Relaxed structures from a DFT study of CH3CH2CH2 adsorbed on Ni-terminated δ-Ni2Si(100) (axes b < a < c)

They can include metastable forms and reference structures, such as a clean host or a free molecule. Learned potentials proposed many of the starting structures, and made any amorphous part.

A slab (C3H7Ni48Si24), relaxed in rev-vdW-DF2 with the first 32 atoms held:
82
Lattice="10.2355 0 0 -0.551 10.2207 0 0 0 25" pbc="T T F"
Ni 0.311 1.679 6
Ni 7.85 4.234 6
Ni 5.154 6.789 6
Ni 2.457 9.344 6
Ni 4.737 0.949 6.646
Ni 2.041 3.504 6.646
Ni 9.58 6.059 6.646
Ni 6.883 8.614 6.646
Si 9.008 0.055 6.872
Si 6.311 2.61 6.872
Si 3.615 5.165 6.872
Si 0.918 7.72 6.872
Si 2.542 1.332 7.232
Si -0.155 3.887 7.232
Si 7.384 6.443 7.232
Si 4.687 8.998 7.232
Ni 8.507 2.226 7.459
Ni 5.81 4.782 7.459
Ni 3.114 7.337 7.459
Ni 0.417 9.892 7.459
Ni 6.777 0.401 8.104
Ni 4.081 2.956 8.104
Ni 1.384 5.511 8.104
Ni 8.923 8.067 8.104
Ni 0.762 2.154 8.508
Ni 8.3 4.709 8.508
Ni 5.604 7.264 8.508
Ni 2.907 9.819 8.508
Ni 9.268 0.329 9.154
Ni 6.571 2.884 9.154
Ni 3.874 5.439 9.154
Ni 1.178 7.994 9.154
Si 4.992 1.222 9.332
Si 2.299 3.771 9.322
Si 9.836 6.334 9.341
Si 7.145 8.886 9.343
Si 8.741 2.457 9.794
Si 6.034 5.017 9.792
Si 3.334 7.584 9.792
Si 0.642 10.13 9.782
Ni 0.076 4.136 9.91
Ni 7.611 6.683 9.922
Ni 4.925 9.242 9.909
Ni 2.776 1.581 9.957
Ni 7.191 0.838 10.535
Ni 1.798 5.95 10.531
Ni 9.327 8.493 10.527
Ni 4.496 3.393 10.562
Ni 7.885 4.256 11.043
Ni 5.179 6.826 11.043
Ni 0.381 1.73 11.06
Ni 2.503 9.414 11.065
Ni 2.045 3.493 11.545
Ni 4.716 0.947 11.556
Ni 9.546 6.015 11.568
Ni 6.851 8.583 11.572
Ni 8.496 2.182 12.214
Si 6.266 2.54 12.25
Si -0.15 3.855 12.241
Ni 5.787 4.754 12.218
Si 3.553 5.117 12.245
Ni 3.075 7.322 12.213
Si 0.837 7.632 12.24
Si 4.662 8.996 12.234
Ni 0.369 9.84 12.175
Si 2.505 1.308 12.343
Si 7.36 6.417 12.252
Si 8.378 10.187 12.282
Ni 6.737 0.363 12.893
Ni 4.073 2.947 12.929
Ni 1.349 5.472 12.886
Ni 8.877 8.008 12.889
C 2.786 1.716 14.262
H 3.499 2.589 14.53
H 1.813 2.126 14.584
H 3.394 10.124 14.581
H 0.91 9.523 14.669
C 3.21 0.519 15.127
C 1.47 9.885 15.551
H 3.736 0.888 16.024
H 1.795 9.003 16.121
H 1.318 0.241 16.173

A slab (C3H7Ni48Si24), relaxed in rev-vdW-DF2 with the first 32 atoms held:
82
Lattice="10.2355 0 0 -0.551 10.2207 0 0 0 25" pbc="T T F"
Ni 0.311 1.679 6
Ni 7.85 4.234 6
Ni 5.154 6.789 6
Ni 2.457 9.344 6
Ni 4.737 0.949 6.646
Ni 2.041 3.504 6.646
Ni 9.58 6.059 6.646
Ni 6.883 8.614 6.646
Si 9.008 0.055 6.872
Si 6.311 2.61 6.872
Si 3.615 5.165 6.872
Si 0.918 7.72 6.872
Si 2.542 1.332 7.232
Si -0.155 3.887 7.232
Si 7.384 6.443 7.232
Si 4.687 8.998 7.232
Ni 8.507 2.226 7.459
Ni 5.81 4.782 7.459
Ni 3.114 7.337 7.459
Ni 0.417 9.892 7.459
Ni 6.777 0.401 8.104
Ni 4.081 2.956 8.104
Ni 1.384 5.511 8.104
Ni 8.923 8.067 8.104
Ni 0.762 2.154 8.508
Ni 8.3 4.709 8.508
Ni 5.604 7.264 8.508
Ni 2.907 9.819 8.508
Ni 9.268 0.329 9.154
Ni 6.571 2.884 9.154
Ni 3.874 5.439 9.154
Ni 1.178 7.994 9.154
Si 2.301 3.772 9.342
Si 7.145 8.888 9.346
Si 4.989 1.223 9.351
Si 9.841 6.335 9.353
Si 8.737 2.46 9.789
Si 6.038 5.024 9.79
Si 3.334 7.577 9.792
Si 0.644 10.127 9.799
Ni 0.079 4.134 9.92
Ni 7.62 6.691 9.923
Ni 4.923 9.243 9.918
Ni 2.771 1.577 9.957
Ni 7.178 0.844 10.532
Ni 1.802 5.94 10.535
Ni 4.498 3.391 10.551
Ni 9.354 8.52 10.555
Ni 0.379 1.717 11.021
Ni 7.89 4.256 11.038
Ni 5.173 6.829 11.043
Ni 2.502 9.41 11.021
Ni 4.701 0.935 11.591
Ni 2.043 3.496 11.58
Ni 9.546 6.004 11.579
Ni 6.84 8.579 11.572
Ni 8.505 2.176 12.203
Ni 5.796 4.762 12.201
Ni 3.062 7.332 12.208
Si 8.377 10.179 12.237
Si 2.522 1.359 12.349
Si 6.278 2.541 12.261
Si -0.144 3.841 12.258
Si 3.557 5.133 12.307
Si 7.359 6.417 12.254
Si 0.823 7.614 12.252
Si 4.651 8.998 12.256
Ni 0.379 9.826 12.258
Ni 6.748 0.356 12.891
Ni 4.108 2.98 12.902
Ni 1.346 5.471 12.905
Ni 8.856 7.997 12.903
C 1.874 0.838 14.117
H 0.663 10.139 14.132
H 1.203 1.661 14.418
H 4.328 2.315 14.634
H 3.176 10.109 14.748
C 2.999 0.624 15.134
C 3.706 1.924 15.493
H 3 2.711 15.794
H 2.576 0.185 16.055
H 4.444 1.785 16.298

A slab (C3H7Ni48Si24), relaxed in rev-vdW-DF2 with the first 32 atoms held:
82
Lattice="10.2355 0 0 -0.551 10.2207 0 0 0 25" pbc="T T F"
Ni 0.311 1.679 6
Ni 7.85 4.234 6
Ni 5.154 6.789 6
Ni 2.457 9.344 6
Ni 4.737 0.949 6.646
Ni 2.041 3.504 6.646
Ni 9.58 6.059 6.646
Ni 6.883 8.614 6.646
Si 9.008 0.055 6.872
Si 6.311 2.61 6.872
Si 3.615 5.165 6.872
Si 0.918 7.72 6.872
Si 2.542 1.332 7.232
Si -0.155 3.887 7.232
Si 7.384 6.443 7.232
Si 4.687 8.998 7.232
Ni 8.507 2.226 7.459
Ni 5.81 4.782 7.459
Ni 3.114 7.337 7.459
Ni 0.417 9.892 7.459
Ni 6.777 0.401 8.104
Ni 4.081 2.956 8.104
Ni 1.384 5.511 8.104
Ni 8.923 8.067 8.104
Ni 0.762 2.154 8.508
Ni 8.3 4.709 8.508
Ni 5.604 7.264 8.508
Ni 2.907 9.819 8.508
Ni 9.268 0.329 9.154
Ni 6.571 2.884 9.154
Ni 3.874 5.439 9.154
Ni 1.178 7.994 9.154
Si 4.992 1.222 9.329
Si 2.298 3.773 9.322
Si 9.836 6.335 9.346
Si 7.146 8.886 9.344
Si 8.74 2.458 9.794
Si 6.034 5.016 9.791
Si 3.333 7.583 9.793
Si 0.642 10.129 9.78
Ni 0.076 4.137 9.911
Ni 7.61 6.682 9.924
Ni 4.926 9.242 9.908
Ni 2.777 1.581 9.952
Ni 7.191 0.838 10.534
Ni 1.796 5.95 10.533
Ni 9.322 8.486 10.524
Ni 4.497 3.394 10.565
Ni 7.888 4.261 11.045
Ni 5.18 6.826 11.045
Ni 0.378 1.731 11.059
Ni 2.505 9.413 11.062
Ni 2.044 3.491 11.544
Ni 4.717 0.948 11.553
Ni 9.552 6.022 11.575
Ni 6.852 8.585 11.573
Ni 8.492 2.185 12.214
Si -0.15 3.856 12.24
Ni 5.788 4.754 12.22
Si 3.554 5.115 12.238
Ni 3.074 7.32 12.213
Si 4.661 8.996 12.232
Ni 0.364 9.836 12.157
Si 2.503 1.3 12.329
Si 6.261 2.54 12.253
Si 7.363 6.419 12.253
Si 0.837 7.637 12.286
Si 8.379 10.191 12.293
Ni 6.735 0.364 12.892
Ni 4.065 2.944 12.936
Ni 1.354 5.468 12.89
Ni 8.876 8.015 12.898
C 2.772 1.679 14.25
H 1.792 2.073 14.57
H 3.486 2.536 14.554
H 4.139 0.059 14.686
H 1.888 9.884 14.94
C 3.189 0.46 15.079
C 3.339 0.79 16.564
H 4.117 1.555 16.721
H 2.398 1.177 16.982
H 3.073 10.118 17.139

A slab (C3H7Ni48Si24), relaxed in rev-vdW-DF2 with the first 32 atoms held:
82
Lattice="10.2355 0 0 -0.551 10.2207 0 0 0 25" pbc="T T F"
Ni 0.311 1.679 6
Ni 7.85 4.234 6
Ni 5.154 6.789 6
Ni 2.457 9.344 6
Ni 4.737 0.949 6.646
Ni 2.041 3.504 6.646
Ni 9.58 6.059 6.646
Ni 6.883 8.614 6.646
Si 9.008 0.055 6.872
Si 6.311 2.61 6.872
Si 3.615 5.165 6.872
Si 0.918 7.72 6.872
Si 2.542 1.332 7.232
Si -0.155 3.887 7.232
Si 7.384 6.443 7.232
Si 4.687 8.998 7.232
Ni 8.507 2.226 7.459
Ni 5.81 4.782 7.459
Ni 3.114 7.337 7.459
Ni 0.417 9.892 7.459
Ni 6.777 0.401 8.104
Ni 4.081 2.956 8.104
Ni 1.384 5.511 8.104
Ni 8.923 8.067 8.104
Ni 0.762 2.154 8.508
Ni 8.3 4.709 8.508
Ni 5.604 7.264 8.508
Ni 2.907 9.819 8.508
Ni 9.268 0.329 9.154
Ni 6.571 2.884 9.154
Ni 3.874 5.439 9.154
Ni 1.178 7.994 9.154
Si 4.993 1.222 9.312
Si 2.297 3.778 9.341
Si 9.838 6.334 9.347
Si 7.149 8.885 9.343
Si 8.733 2.46 9.789
Si 6.034 5.018 9.789
Si 3.337 7.573 9.79
Si 0.641 10.13 9.79
Ni 2.772 1.578 9.926
Ni 0.076 4.134 9.924
Ni 7.617 6.687 9.931
Ni 4.924 9.242 9.899
Ni 4.478 3.391 10.547
Ni 1.797 5.952 10.535
Ni 9.342 8.509 10.542
Ni 7.193 0.824 10.559
Ni 0.353 1.726 11.046
Ni 7.891 4.273 11.043
Ni 5.194 6.833 11.037
Ni 2.491 9.374 11.055
Ni 4.709 0.928 11.524
Ni 2.035 3.469 11.571
Ni 9.558 6.037 11.577
Ni 6.861 8.595 11.576
Ni 8.482 2.195 12.213
Si 6.243 2.549 12.182
Ni 5.783 4.762 12.205
Ni 3.09 7.29 12.223
Si 4.664 8.974 12.203
Ni 0.384 9.869 12.22
Si 2.537 1.311 12.256
Si -0.166 3.866 12.251
Si 3.547 5.068 12.263
Si 7.369 6.428 12.264
Si 0.854 7.651 12.282
Si 8.378 10.198 12.301
Ni 6.71 0.38 12.92
Ni 1.348 5.466 12.889
Ni 8.889 8.025 12.905
Ni 4.087 2.876 12.988
H 5.918 0.232 14.52
C 4.18 2.742 14.948
H 3.172 3.101 15.213
H 4.918 3.511 15.235
H 3.733 0.657 15.351
H 6.651 1.653 15.428
C 5.887 0.865 15.46
C 4.476 1.422 15.634
H 6.155 0.148 16.249
H 4.334 1.585 16.723

A slab (C3H7Ni48Si24), relaxed in rev-vdW-DF2 with the first 32 atoms held:
82
Lattice="10.2355 0 0 -0.551 10.2207 0 0 0 25" pbc="T T F"
Ni 0.311 1.679 6
Ni 7.85 4.234 6
Ni 5.154 6.789 6
Ni 2.457 9.344 6
Ni 4.737 0.949 6.646
Ni 2.041 3.504 6.646
Ni 9.58 6.059 6.646
Ni 6.883 8.614 6.646
Si 9.008 0.055 6.872
Si 6.311 2.61 6.872
Si 3.615 5.165 6.872
Si 0.918 7.72 6.872
Si 2.542 1.332 7.232
Si -0.155 3.887 7.232
Si 7.384 6.443 7.232
Si 4.687 8.998 7.232
Ni 8.507 2.226 7.459
Ni 5.81 4.782 7.459
Ni 3.114 7.337 7.459
Ni 0.417 9.892 7.459
Ni 6.777 0.401 8.104
Ni 4.081 2.956 8.104
Ni 1.384 5.511 8.104
Ni 8.923 8.067 8.104
Ni 0.762 2.154 8.508
Ni 8.3 4.709 8.508
Ni 5.604 7.264 8.508
Ni 2.907 9.819 8.508
Ni 9.268 0.329 9.154
Ni 6.571 2.884 9.154
Ni 3.874 5.439 9.154
Ni 1.178 7.994 9.154
Si 4.993 1.223 9.341
Si 2.299 3.779 9.347
Si 9.846 6.33 9.343
Si 7.139 8.887 9.312
Si 8.731 2.462 9.789
Si 6.034 5.018 9.79
Si 3.338 7.575 9.79
Si 0.643 10.125 9.789
Ni 2.773 1.579 9.924
Ni 0.078 4.132 9.931
Ni 7.621 6.687 9.9
Ni 4.918 9.243 9.926
Ni 7.175 0.836 10.546
Ni 4.494 3.397 10.535
Ni 1.803 5.954 10.542
Ni 9.338 8.49 10.558
Ni 0.352 1.718 11.043
Ni 7.891 4.278 11.037
Ni 2.499 9.391 11.046
Ni 5.188 6.82 11.055
Ni 6.855 8.594 11.524
Ni 4.731 0.914 11.571
Ni 2.019 3.482 11.577
Ni 9.558 6.04 11.576
Ni 8.48 2.207 12.205
Ni 5.787 4.736 12.223
Si 7.361 6.419 12.204
Ni 3.081 7.314 12.22
Ni 0.392 9.861 12.213
Si 8.389 10.214 12.182
Si 2.53 1.311 12.251
Si 6.244 2.513 12.262
Si -0.169 3.873 12.264
Si 3.551 5.096 12.282
Si 0.839 7.644 12.301
Si 4.683 8.977 12.256
Ni 4.045 2.911 12.889
Ni 1.35 5.47 12.905
Ni 8.857 8.046 12.919
Ni 6.784 0.322 12.988
H 8.07 7.905 14.522
C 6.877 0.19 14.947
H 5.868 0.548 15.212
H 7.614 0.959 15.234
H 5.881 8.324 15.35
H 8.798 9.325 15.434
C 8.034 8.536 15.463
C 6.623 9.091 15.634
H 8.301 7.818 16.252
H 6.478 9.254 16.723
